Relaxed structures from a DFT study of an O vacancy near the interface of HfO2/SiO2 on Si(110)

They can include metastable forms and reference structures, such as a clean host or a free molecule. Learned potentials proposed many of the starting structures, and made any amorphous part.

A periodic cell (H4Hf34O129Si122, charge +2), relaxed in r2SCAN:
289
Lattice="10.8885 0 0 0 11.549 0 -0.6497 0.8591 35.8661" pbc="T T T"
Si 2.421 5.852 0.178
Si 8.027 5.999 0.223
Si 6.724 7.973 0.236
Si 6.773 3.948 0.291
Si 1.204 7.905 0.324
Si 2.551 9.864 0.27
Si 7.938 10.024 0.309
Si 6.53 0.356 0.506
Si 8.119 2.047 0.507
Si 2.596 2.121 0.466
Si 1.129 3.935 0.523
Si 1.238 0.22 0.561
Si 3.96 5.955 2.065
Si 5.385 4.059 2.234
Si 9.353 5.966 2.228
Si 5.337 7.899 2.168
Si 3.925 9.791 2.212
Si 9.35 9.837 2.245
Si 10.741 7.901 2.274
Si 5.216 0.196 2.386
Si 10.766 0.166 2.433
Si 9.447 2.098 2.408
Si 3.966 2.17 2.352
Si 10.714 4.048 2.426
Si 2.624 5.973 4.093
Si 6.653 7.877 4.144
Si 6.674 0.172 4.231
Si 2.577 2.146 4.241
Si 8.01 2.109 4.249
Si 6.691 4.061 4.196
Si 8.043 5.981 4.18
Si 1.222 7.877 4.192
Si 2.598 9.781 4.178
Si 8.023 9.792 4.191
Si 1.28 0.174 4.268
Si 1.241 4.077 4.28
Si 5.315 0.182 6.139
Si 10.764 0.176 6.127
Si 3.973 2.121 6.129
Si 5.322 4.049 6.109
Si 3.952 5.964 6.07
Si 9.405 5.97 6.112
Si -0.106 7.877 6.138
Si 5.319 7.873 6.082
Si 3.973 9.795 6.106
Si 9.402 9.794 6.117
Si 9.411 2.114 6.154
Si 10.766 4.051 6.199
Si 2.619 2.111 8.048
Si 6.688 4.035 8.034
Si 2.624 5.947 8.042
Si 8.042 5.963 8.023
Si 6.665 7.867 8.01
Si 2.633 9.8 8.048
Si 8.022 9.79 8.039
Si 1.276 11.721 7.992
Si 8.046 2.112 8.077
Si 1.258 4.032 8.12
Si 1.273 7.884 8.053
Si 6.68 11.733 8.056
Si -0.144 11.705 9.825
Si 9.46 5.975 9.901
Si 5.319 7.857 9.942
Si 9.4 9.795 9.95
Si 3.957 2.114 9.987
Si 9.457 2.103 9.978
Si 5.366 4.006 9.983
Si 3.977 5.913 9.994
Si -0.093 7.897 9.965
Si 3.985 9.794 10.004
Si 5.332 11.731 9.984
Si -0.111 4.051 10.055
Si 1.223 11.687 11.668
Si 2.44 2.137 11.81
Si 6.905 3.995 11.798
Si 8.141 5.965 11.804
Si 6.76 7.855 11.793
Si 2.602 5.926 11.937
Si 1.288 7.844 11.881
Si 2.597 9.802 11.931
Si 8.087 9.8 11.919
Si 6.725 11.749 11.882
Si 8.179 2.041 11.95
Si 1.113 4.047 12.1
Si 5.411 4.077 13.514
Si 3.884 2.302 13.573
Si -0.011 11.633 13.601
Si 5.21 0.399 13.655
Si 4.109 5.998 13.746
Si 5.422 7.994 13.684
Si 9.342 5.932 13.809
Si -0.039 7.728 13.794
Si 9.543 9.647 13.806
Si 4.114 9.894 13.751
Si 9.417 1.855 13.997
Si 10.592 3.976 14.156
O 1.331 11.756 14.623
H 5.911 0.652 14.924
H 8.368 6.138 14.923
O 6.339 8.313 15.03
O 3.28 2.767 15.088
O 5.627 3.957 15.208
O 3.491 5.49 15.236
O 8.484 1.279 15.267
O 0.803 7.707 15.254
O 8.77 9.333 15.259
O 3.763 9.636 15.367
O 0.433 4.247 15.669
Si 4.075 4.047 15.766
Si 7.317 9.191 15.944
O 6.91 10.749 16.239
Si 1.25 11.461 16.187
O 0.406 10.096 16.36
Si 7.872 0.496 16.53
Si 0.875 8.567 16.602
O 0.478 1.106 16.918
Si 3.393 9.845 16.899
O 2.655 11.295 16.965
Si 0.167 4.539 17.218
O 2.358 8.634 17.265
O 7.052 1.614 17.391
O 3.96 3.912 17.367
O 7.286 8.381 17.369
O 9.675 5.398 17.454
O 8.973 11.468 17.59
O -0.124 8.033 17.749
O 1.384 5.287 18.012
O -0.193 3.204 18.072
O 4.502 9.859 18.078
Si 0.517 1.805 18.338
O 4.858 1.127 18.767
Si 8.829 5.614 18.778
O 7.223 5.729 18.754
Si 6.425 1.569 18.865
O 2.029 1.981 18.968
Hf 3.918 2.814 18.951
Hf 6.942 7.88 19.167
Si -0.301 7.931 19.328
O 6.143 3.12 19.423
O 9.11 7.142 19.404
Hf 9.167 11.067 19.466
O -0.114 0.979 19.612
Si 1.631 5.582 19.615
Si 4.306 9.666 19.685
O 7.732 9.579 19.839
O 7.371 0.708 19.882
O 4.942 8.113 19.854
O 9.052 4.539 20.015
O 3.196 5.728 20.017
O 0.832 6.992 19.988
O 10.411 9.377 20.063
O 2.839 10.01 20.286
O 0.882 4.394 20.425
O 5.31 10.473 20.629
Hf 7.1 4.486 20.715
O 3.433 2.77 20.926
Hf 1.64 1.443 21.076
O 6.385 6.312 21.065
Hf 4.283 6.751 21.465
O 9.012 11.305 21.523
Hf 6.928 10.838 21.638
Hf 10.365 4.266 21.856
O 0.708 11.319 22.002
O 6.169 3.254 22.081
O 3.02 8.084 22.097
O 9.484 7.486 22.169
Hf 9.901 9.419 22.245
O 3.048 0.639 22.29
Hf 2.432 10.085 22.286
O 0.676 2.498 22.397
O 8.203 4.982 22.443
Hf 4.493 2.173 22.496
O 9.125 2.691 22.523
O 7.693 9.179 22.504
O 5.663 12.031 22.711
O 3.284 5.642 22.842
Hf 7.685 7.018 22.819
O 0.415 5.506 22.962
O 0.872 8.84 22.995
O 5.607 7.506 23.111
Hf 10.006 0.913 23.182
Hf 1.63 6.993 23.49
Hf 7.454 2.913 23.736
O 3.46 3.134 23.876
O 3.757 10.039 23.876
O 9.713 10.535 23.883
O 8.112 0.969 23.995
O 5.844 4.826 24.455
O 5.749 2.021 24.651
Hf 3.887 5.06 24.688
O 8.249 6.769 24.738
Hf 4.893 8.488 24.679
O 6.307 10.098 24.66
Hf 4.963 11.602 24.677
O 3.271 7.182 24.816
O 0.184 1.303 24.895
Hf 1.877 2.388 25.023
O 0.626 6.821 25.342
O 3.15 0.839 25.381
Hf 8.275 10.553 25.447
O 1.957 4.398 25.457
O 7.813 3.53 25.605
Hf 7.065 5.491 26.028
O 9.757 9.242 26
O 5.779 7.121 26.059
Hf 9.747 7.361 26.102
O 8.896 12.05 26.494
Hf 6.285 2.403 26.713
O 4.55 9.354 26.685
O 5.428 11.909 26.671
O 3.768 5.559 26.772
O 1.541 2.065 27.003
Hf 1.602 5.766 26.999
O 7.404 9.774 27.083
Hf -0.126 12.098 27.095
O 4.284 2.622 27.229
O 8.517 6.181 27.316
O 6.098 4.36 27.367
O 1.698 10.88 27.447
Hf 3.238 0.807 27.536
Hf 4.426 7.456 27.576
O 0.046 4.624 27.668
O 2.428 7.675 27.669
O -0.064 7.319 27.907
Hf 5.833 10.249 28.028
Hf 1.044 9.082 28.3
O -0.478 1.746 28.54
O 6.784 1.946 28.523
Hf 4.323 4.261 28.48
O 10.284 10.452 28.459
O 2.368 4.559 28.568
Hf 0.949 3.053 28.9
Hf 9.667 5.698 29.01
O 5.426 8.556 29.021
O 4.347 11.507 29.047
O 4.83 6.126 29.113
O 2.585 1.813 29.342
O 7.905 11.433 29.437
O 8.161 4.704 29.813
Si 9.324 10.686 29.764
Si 7.268 1.311 29.917
O 1.607 8.995 30.113
O 0.113 4.463 30.193
O 4.637 3.359 30.329
O 8.821 9.273 30.266
O 9.695 6.919 30.546
O 8.341 2.261 30.632
Hf 4.097 1.198 30.682
Hf 5.302 7.228 30.755
O 10.228 11.491 30.819
O 6.034 1.008 30.9
Si 8.119 3.79 31.144
O 7.163 7.478 31.22
Si 8.693 7.983 31.219
O 3.907 8.447 31.343
O 0.347 2.348 31.455
Si 2.312 8.487 31.51
Si -0.002 3.936 31.744
Si 5.136 4.056 31.765
O 4.756 5.6 31.794
O 6.731 3.904 31.942
O 1.776 7.004 31.872
Si -0.287 0.922 32.037
O 3.318 11.702 32.119
O 9.345 4.123 32.173
O 1.094 4.628 32.693
O 9.079 8.453 32.71
O 1.915 9.49 32.696
O 4.373 3.02 32.782
O 9.277 1.186 32.903
O 0.86 11.831 32.941
Si 2.239 11.018 33.123
Si 1.278 6.189 33.178
O -0.203 6.632 33.602
Si 9.599 7.729 34.049
Si 4.349 3.002 34.438
O 2.273 6.423 34.445
Si 9.001 1.158 34.495
O 2.687 10.983 34.678
O 8.401 6.945 34.793
O 8.203 2.502 34.926
O 2.807 3.027 34.906
O 5.13 4.362 34.88
H 5.159 8.815 34.917
O 8.215 11.333 34.864
O 5.051 1.644 34.974
O -0.589 8.844 34.981
O -0.436 1.214 35.16
H -0.461 4.634 35.242

A periodic cell (H4Hf34O129Si122, charge +1, net moment 1 μB), relaxed in r2SCAN:
289
Lattice="10.8885 0 0 0 11.549 0 -0.6497 0.8591 35.8661" pbc="T T T"
Si 2.412 5.867 0.16
Si 8.025 6.01 0.248
Si 6.72 7.984 0.244
Si 2.549 9.882 0.247
Si 6.766 3.969 0.319
Si 1.195 7.923 0.316
Si 7.921 10.042 0.317
Si 6.511 0.38 0.504
Si 2.588 2.139 0.468
Si 8.107 2.062 0.513
Si 1.121 3.952 0.522
Si 1.23 0.236 0.553
Si 3.949 5.965 2.063
Si 9.355 5.978 2.245
Si 5.327 7.909 2.172
Si 3.912 9.801 2.206
Si 9.347 9.848 2.249
Si 5.375 4.07 2.254
Si 10.744 7.913 2.278
Si 5.205 0.205 2.388
Si 10.772 0.171 2.44
Si 9.45 2.102 2.406
Si 3.956 2.179 2.36
Si 10.714 4.056 2.431
Si 2.622 5.978 4.097
Si 6.649 7.883 4.147
Si 6.671 0.176 4.23
Si 8.012 2.112 4.25
Si 6.691 4.065 4.208
Si 8.041 5.987 4.193
Si 1.221 7.882 4.199
Si 2.598 9.785 4.182
Si 8.023 9.797 4.196
Si 1.278 0.177 4.279
Si 2.575 2.149 4.253
Si 1.239 4.08 4.287
Si 5.319 0.181 6.143
Si 10.765 0.175 6.14
Si 3.975 2.12 6.138
Si 5.326 4.048 6.122
Si 3.954 5.963 6.075
Si 9.405 5.97 6.123
Si -0.104 7.877 6.146
Si 5.322 7.873 6.087
Si 3.976 9.795 6.109
Si 9.402 9.793 6.125
Si 9.412 2.113 6.159
Si 10.767 4.05 6.207
Si 6.691 4.029 8.045
Si 8.046 5.957 8.035
Si 6.669 7.861 8.015
Si 8.027 9.784 8.049
Si 1.279 11.716 8.005
Si 2.626 2.105 8.06
Si 8.052 2.106 8.086
Si 1.263 4.026 8.127
Si 2.631 5.941 8.05
Si 1.279 7.878 8.061
Si 2.639 9.796 8.053
Si 6.685 11.728 8.061
Si -0.135 11.697 9.842
Si 9.47 5.963 9.909
Si 5.325 7.846 9.946
Si 3.963 2.103 10.001
Si 9.464 2.094 9.987
Si 5.374 3.994 9.996
Si 3.984 5.901 10.005
Si -0.084 7.886 9.975
Si 3.991 9.785 10.007
Si 9.408 9.785 9.96
Si 5.341 11.721 9.992
Si -0.099 4.04 10.065
Si 1.227 11.676 11.69
Si 2.451 2.123 11.829
Si 6.918 3.979 11.81
Si 8.156 5.947 11.813
Si 6.774 7.836 11.79
Si 1.298 7.826 11.889
Si 2.601 9.789 11.931
Si 8.1 9.783 11.93
Si 6.74 11.736 11.886
Si 8.196 2.025 11.965
Si 2.613 5.909 11.952
Si 1.12 4.031 12.114
Si 5.425 4.062 13.527
Si 3.899 2.29 13.591
Si 0.001 11.608 13.632
Si 5.223 0.383 13.655
Si 5.436 7.975 13.675
Si 4.133 9.878 13.733
Si 9.356 5.912 13.821
Si 4.122 5.979 13.764
Si -0.02 7.703 13.809
Si 9.559 9.621 13.819
Si 9.425 1.831 14.024
Si 10.602 3.953 14.178
O 1.336 11.71 14.654
H 5.923 0.609 14.928
H 8.377 6.125 14.928
O 6.362 8.303 15.005
O 3.305 2.754 15.102
O 5.649 3.941 15.213
O 8.487 1.261 15.284
O 3.517 5.469 15.254
O 0.825 7.671 15.26
O 8.794 9.294 15.265
O 3.797 9.614 15.341
O 0.45 4.219 15.679
Si 4.103 4.027 15.8
Si 7.337 9.158 15.948
O 6.937 10.717 16.233
Si 1.277 11.408 16.223
O 0.44 10.037 16.399
Si 7.884 0.468 16.555
Si 0.929 8.511 16.625
Si 3.448 9.804 16.884
O 0.517 1.049 16.96
O 2.699 11.246 16.963
Si 0.164 4.481 17.237
O 2.431 8.576 17.232
O 7.301 8.322 17.346
O 7.031 1.569 17.397
O 4 3.892 17.393
O 9.684 5.358 17.449
O 8.996 11.45 17.598
O -0.025 7.946 17.788
O 4.574 9.81 18.04
O -0.227 3.139 18.054
O 1.381 5.182 18.064
Si 0.533 1.773 18.373
O 7.243 5.687 18.746
O 4.853 1.114 18.823
Si 8.846 5.575 18.784
Si 6.426 1.53 18.887
O 2.042 2.001 18.984
Hf 3.937 2.82 19.018
Hf 6.964 7.826 19.154
O 6.184 3.087 19.44
O 9.124 7.111 19.382
Si -0.27 7.859 19.363
Hf 9.199 11.027 19.483
O -0.105 0.975 19.65
Si 4.319 9.57 19.64
Si 1.631 5.461 19.673
O 4.956 8.016 19.787
O 7.767 9.524 19.8
O 7.38 0.642 19.867
O 9.095 4.523 20.027
O 3.198 5.639 20.028
O 0.794 6.85 20.047
O 10.451 9.32 20.071
O 2.827 9.883 20.168
O 0.911 4.239 20.492
O 5.293 10.349 20.638
Hf 7.138 4.44 20.743
O 3.442 2.818 20.967
Hf 1.666 1.585 21.14
O 6.414 6.262 21.077
Hf 4.293 6.721 21.468
O 9.016 11.236 21.519
Hf 6.925 10.769 21.613
Hf 10.362 4.281 21.931
O 3.116 0.581 22.048
O 3.028 8.068 22.047
O 0.729 11.391 22.026
O 6.261 3.236 22.11
O 9.478 7.43 22.143
Hf 9.878 9.365 22.248
Hf 2.434 10.095 22.165
Hf 4.563 2.123 22.55
O 9.233 2.641 22.529
O 8.273 4.949 22.458
O 7.696 9.111 22.497
O 5.797 12.024 22.643
O 0.847 2.529 22.702
O 3.269 5.651 22.832
Hf 7.677 6.987 22.823
O 0.88 8.849 22.925
O 0.438 5.528 22.986
O 5.593 7.5 23.077
Hf 10.066 0.85 23.226
Hf 1.655 7.031 23.488
Hf 7.515 2.853 23.749
O 3.715 10.042 23.787
O 3.494 3.167 23.9
O 9.703 10.475 23.888
O 8.171 0.939 24.023
O 5.845 4.885 24.449
O 5.823 2.024 24.648
Hf 4.908 8.546 24.634
O 6.28 10.134 24.603
Hf 4.826 11.668 24.581
Hf 3.885 5.063 24.668
O 8.256 6.759 24.737
O 3.27 7.212 24.805
Hf 1.795 2.465 24.883
O 0.13 1.244 24.962
O 3.026 0.897 25.321
O 0.608 6.904 25.334
O 1.914 4.454 25.412
Hf 8.212 10.605 25.431
O 7.818 3.557 25.603
Hf 7.053 5.503 26.024
O 5.79 7.167 26.035
O 9.656 9.269 26.038
Hf 9.718 7.396 26.111
O 8.839 12.084 26.523
O 4.482 9.363 26.62
O 5.251 11.952 26.628
Hf 6.253 2.414 26.693
O 3.76 5.576 26.742
O 1.485 2.146 26.939
Hf 1.591 5.821 26.951
O 7.314 9.899 27.087
Hf -0.174 12.141 27.079
O 4.254 2.689 27.184
O 8.488 6.227 27.331
Hf 3.173 0.888 27.447
O 6.096 4.362 27.373
O 1.667 10.924 27.413
Hf 4.404 7.474 27.517
O 0.018 4.694 27.622
O 2.405 7.709 27.634
O -0.092 7.375 27.922
Hf 5.692 10.308 27.955
Hf 1.038 9.129 28.279
O -0.502 1.79 28.543
O 6.746 1.864 28.488
Hf 4.289 4.295 28.458
O 10.288 10.493 28.467
O 2.344 4.652 28.554
Hf 0.929 3.112 28.794
Hf 9.656 5.739 29
O 5.337 8.608 28.982
O 4.249 11.549 29.012
O 4.836 6.158 29.067
O 2.561 1.913 29.291
O 7.943 11.449 29.532
O 8.138 4.742 29.793
Si 9.365 10.72 29.795
Si 7.243 1.312 29.914
O 1.622 9.037 30.093
O 0.082 4.454 30.164
O 4.619 3.394 30.319
O 8.926 9.286 30.296
Hf 4.048 1.234 30.618
O 8.286 2.3 30.625
O 9.686 6.902 30.591
Hf 5.288 7.283 30.694
O 10.295 11.513 30.845
O 5.981 1.027 30.874
Si 8.094 3.832 31.124
O 7.148 7.547 31.159
Si 8.693 7.998 31.22
O 3.907 8.484 31.359
O 0.343 2.371 31.535
Si 2.311 8.535 31.493
Si -0.022 3.957 31.722
Si 5.118 4.11 31.741
O 4.74 5.655 31.751
O 6.713 3.964 31.936
O 1.76 7.059 31.869
Si -0.283 0.947 32.073
O 3.267 11.776 32.098
O 9.324 4.154 32.155
O 1.072 4.675 32.663
O 9.02 8.445 32.737
O 1.904 9.538 32.68
O 4.362 3.103 32.794
O 9.25 1.184 32.909
O 0.832 11.858 33.028
Si 2.229 11.061 33.118
Si 1.268 6.224 33.158
O -0.202 6.665 33.624
Si 9.579 7.738 34.062
Si 4.343 3.053 34.436
O 2.266 6.437 34.435
Si 8.97 1.179 34.494
O 2.709 10.995 34.672
O 8.406 6.934 34.829
O 8.159 2.519 34.919
O 2.803 3.061 34.917
O 5.117 4.405 34.916
H 5.158 8.816 34.925
O 8.195 11.349 34.876
O 5.043 1.689 34.977
O -0.621 8.864 34.998
O -0.486 1.264 35.196
H -0.474 4.64 35.247

A periodic cell (H4Hf34O129Si122, charge +2), relaxed in HSE06:
289
Lattice="10.8885 0 0 0 11.549 0 -0.6497 0.8591 35.8661" pbc="T T T"
Si 2.427 5.834 0.25
Si 6.775 3.94 0.34
Si 8.033 5.985 0.277
Si 6.726 7.957 0.272
Si 2.56 9.852 0.321
Si 1.214 7.89 0.377
Si 7.927 10.012 0.35
Si 6.525 0.349 0.543
Si 8.115 2.035 0.549
Si 2.6 2.108 0.501
Si 1.239 0.207 0.598
Si 1.133 3.92 0.577
Si 3.963 5.943 2.115
Si 5.335 7.886 2.199
Si 5.38 4.046 2.269
Si 9.356 5.958 2.27
Si 10.737 7.895 2.309
Si 3.927 9.778 2.255
Si 9.348 9.829 2.275
Si 5.209 0.186 2.419
Si 9.448 2.084 2.442
Si 3.963 2.158 2.386
Si 10.765 0.154 2.464
Si 10.707 4.036 2.466
Si 2.616 5.965 4.121
Si 6.689 4.051 4.219
Si 8.036 5.972 4.206
Si 1.218 7.868 4.218
Si 6.65 7.868 4.167
Si 2.593 9.77 4.206
Si 8.017 9.784 4.211
Si 1.279 0.164 4.289
Si 6.671 0.162 4.252
Si 2.567 2.138 4.263
Si 8.003 2.099 4.27
Si 1.236 4.068 4.309
Si 5.305 0.175 6.148
Si 10.753 0.168 6.132
Si 3.968 2.115 6.14
Si 5.313 4.042 6.119
Si 3.946 5.956 6.084
Si 9.399 5.963 6.127
Si 5.31 7.865 6.094
Si 3.97 9.787 6.122
Si 9.396 9.786 6.127
Si 9.405 2.106 6.165
Si 10.755 4.044 6.215
Si 10.771 7.87 6.151
Si 2.608 2.107 8.047
Si 6.678 4.029 8.032
Si 2.612 5.941 8.043
Si 8.029 5.957 8.025
Si 6.656 7.861 8.013
Si 8.008 9.784 8.036
Si 1.271 11.716 7.982
Si 8.033 2.106 8.076
Si 1.249 4.027 8.125
Si 1.266 7.878 8.055
Si 2.622 9.794 8.051
Si 6.671 11.728 8.055
Si -0.158 11.702 9.796
Si 9.45 5.974 9.891
Si 5.302 7.852 9.934
Si 9.389 9.792 9.934
Si 3.945 2.111 9.978
Si 9.447 2.098 9.963
Si -0.126 4.048 10.047
Si 5.349 4.002 9.969
Si 3.964 5.908 9.985
Si -0.106 7.895 9.955
Si 3.973 9.788 9.998
Si 5.314 11.727 9.971
Si 1.216 11.683 11.622
Si 2.423 2.136 11.789
Si 6.899 3.992 11.764
Si 8.121 5.965 11.781
Si 6.743 7.856 11.778
Si 8.161 2.034 11.922
Si 2.581 5.923 11.914
Si 1.273 7.843 11.863
Si 2.583 9.799 11.915
Si 8.063 9.8 11.885
Si 6.706 11.746 11.858
Si 1.099 4.045 12.08
Si 3.879 2.308 13.539
Si 5.402 4.083 13.47
Si -0.038 11.62 13.532
Si 5.192 0.398 13.627
Si 4.101 6.002 13.704
Si 5.406 7.999 13.667
Si 4.092 9.894 13.742
Si 9.321 5.919 13.777
Si -0.075 7.722 13.758
Si 9.509 9.642 13.764
Si 9.405 1.85 13.954
Si 10.578 3.971 14.119
O 1.333 11.729 14.515
H 5.894 0.668 14.889
H 8.354 6.116 14.896
O 6.309 8.299 15.024
O 3.293 2.776 15.056
O 8.467 1.27 15.21
O 5.628 3.976 15.157
O 3.491 5.498 15.192
O 0.754 7.71 15.22
O 8.726 9.335 15.207
O 3.73 9.631 15.352
O 0.416 4.249 15.623
Si 4.082 4.064 15.72
Si 7.287 9.197 15.919
Si 1.22 11.472 16.079
O 6.875 10.759 16.182
O 0.362 10.122 16.257
Si 7.853 0.492 16.473
Si 0.801 8.597 16.548
O 0.445 1.154 16.743
Si 3.329 9.854 16.875
O 2.596 11.307 16.903
Si 0.182 4.557 17.174
O 2.272 8.663 17.233
O 7.077 1.633 17.345
O 3.971 3.935 17.32
O 9.675 5.387 17.418
O 7.264 8.417 17.359
O 8.938 11.432 17.519
O -0.246 8.113 17.674
O 1.397 5.358 17.913
O -0.134 3.212 18.03
O 4.421 9.886 18.063
Si 0.511 1.772 18.199
O 4.875 1.104 18.654
Si 8.822 5.582 18.739
O 7.218 5.749 18.713
Si 6.427 1.569 18.807
O 2.027 1.912 18.832
Hf 3.907 2.765 18.845
Hf 6.909 7.873 19.148
Si -0.332 7.969 19.259
O -0.089 0.842 19.405
O 6.103 3.097 19.398
O 9.141 7.086 19.413
Hf 9.127 11.038 19.394
Si 1.64 5.715 19.507
Si 4.297 9.726 19.677
O 7.358 0.704 19.827
O 0.93 7.171 19.837
O 4.923 8.172 19.832
O 8.978 4.431 19.905
O 7.695 9.552 19.861
O 3.195 5.796 19.964
O 10.35 9.389 20.019
O 0.786 4.635 20.315
O 2.846 10.107 20.302
O 5.319 10.52 20.613
Hf 7.058 4.511 20.676
O 3.398 2.68 20.806
Hf 1.633 1.248 20.872
O 6.341 6.356 20.994
Hf 4.279 6.771 21.416
O 9.013 11.356 21.449
Hf 6.939 10.88 21.633
O 0.434 2.412 21.79
Hf 10.334 4.307 21.754
O 0.696 11.222 21.886
O 6.154 3.279 22.098
O 3.029 8.096 22.078
O 8.254 5.139 22.232
O 9.549 7.572 22.245
Hf 9.962 9.506 22.246
O 2.98 0.65 22.322
Hf 2.44 10.075 22.317
Hf 4.422 2.167 22.41
O 7.755 9.282 22.561
O 9.086 2.843 22.676
O 5.618 12.069 22.709
O 3.331 5.643 22.816
Hf 7.745 7.058 22.794
O 0.457 5.47 22.913
Hf 10.017 1.015 23.032
O 0.909 8.845 23.029
O 5.665 7.519 23.111
Hf 1.637 6.972 23.46
Hf 7.382 2.833 23.793
O 8.08 0.912 23.907
O 3.477 3.12 23.862
O 3.766 10.015 23.897
O 9.85 10.67 23.854
O 0.359 1.663 24.44
O 5.849 4.763 24.499
Hf 3.903 5.082 24.679
O 8.27 6.595 24.698
Hf 4.934 8.478 24.677
O 6.292 10.133 24.692
Hf 4.914 11.596 24.697
O 5.743 1.955 24.752
O 3.308 7.168 24.795
Hf 1.97 2.413 25.116
O 0.679 6.792 25.327
Hf 8.322 10.636 25.339
O 3.115 0.773 25.455
O 2.035 4.427 25.499
O 7.764 3.453 25.66
O 9.517 9.085 25.806
Hf 7.071 5.435 26.04
Hf 9.754 7.252 26.033
O 5.828 7.104 26.063
O 9.235 12.054 26.331
O 4.598 9.319 26.704
O 5.287 11.912 26.738
Hf 6.211 2.397 26.769
O 3.808 5.576 26.803
Hf 1.649 5.792 27.019
O 1.453 1.965 27.066
O 7.443 10.14 27.099
O 4.214 2.645 27.263
O 8.55 6.133 27.307
O 6.095 4.338 27.427
Hf -0.087 12.017 27.417
Hf 3.248 0.784 27.596
Hf 4.494 7.448 27.598
O 1.72 10.811 27.589
O 0.083 4.623 27.696
O 2.484 7.662 27.727
O -0.029 7.308 27.861
Hf 5.825 10.284 28.042
Hf 1.096 9.005 28.406
O 6.786 1.865 28.539
Hf 4.327 4.283 28.532
O 2.381 4.597 28.611
O 10.29 10.35 28.618
O -0.464 1.737 28.773
Hf 0.971 3.083 28.925
Hf 9.694 5.698 29.02
O 5.511 8.545 29.034
O 4.349 11.493 29.116
O 4.854 6.134 29.152
O 2.608 1.835 29.385
O 8.011 11.49 29.549
O 8.189 4.751 29.861
Si 9.342 10.66 29.932
Si 7.29 1.328 29.97
O 0.118 4.445 30.241
O 1.658 8.928 30.205
O 4.659 3.367 30.374
O 8.709 9.307 30.426
O 9.733 6.991 30.497
Hf 4.115 1.207 30.736
O 8.32 2.32 30.678
Hf 5.341 7.231 30.788
O 6.049 1.013 30.938
O 10.311 11.431 30.949
Si 8.127 3.842 31.192
O 7.2 7.377 31.291
Si 8.701 7.948 31.28
O 3.965 8.452 31.412
O 0.355 2.343 31.574
Si 2.376 8.474 31.607
Si 0.007 3.93 31.801
Si 5.144 4.078 31.808
O 4.744 5.614 31.814
O 6.74 3.966 31.983
O 1.837 7.002 31.985
Si -0.249 0.911 32.144
O 9.357 4.158 32.218
O 3.341 11.728 32.186
O 1.115 4.623 32.732
O 4.392 3.039 32.826
O 9.11 8.376 32.769
O 1.971 9.506 32.758
O 9.283 1.158 32.959
O 0.901 11.839 33.054
Si 2.284 11.029 33.199
Si 1.315 6.165 33.261
O -0.167 6.596 33.684
Si 9.624 7.682 34.12
Si 8.987 1.141 34.547
Si 4.36 3.009 34.481
O 2.299 6.387 34.532
O 2.731 10.968 34.75
O 2.82 3.027 34.95
O 5.14 4.365 34.926
O 8.421 6.911 34.861
H 5.173 8.795 34.947
O 8.196 11.319 34.904
O 5.059 1.65 35.011
O 8.193 2.486 34.97
O -0.573 8.813 35.032
O -0.457 1.195 35.22
H -0.446 4.624 35.29
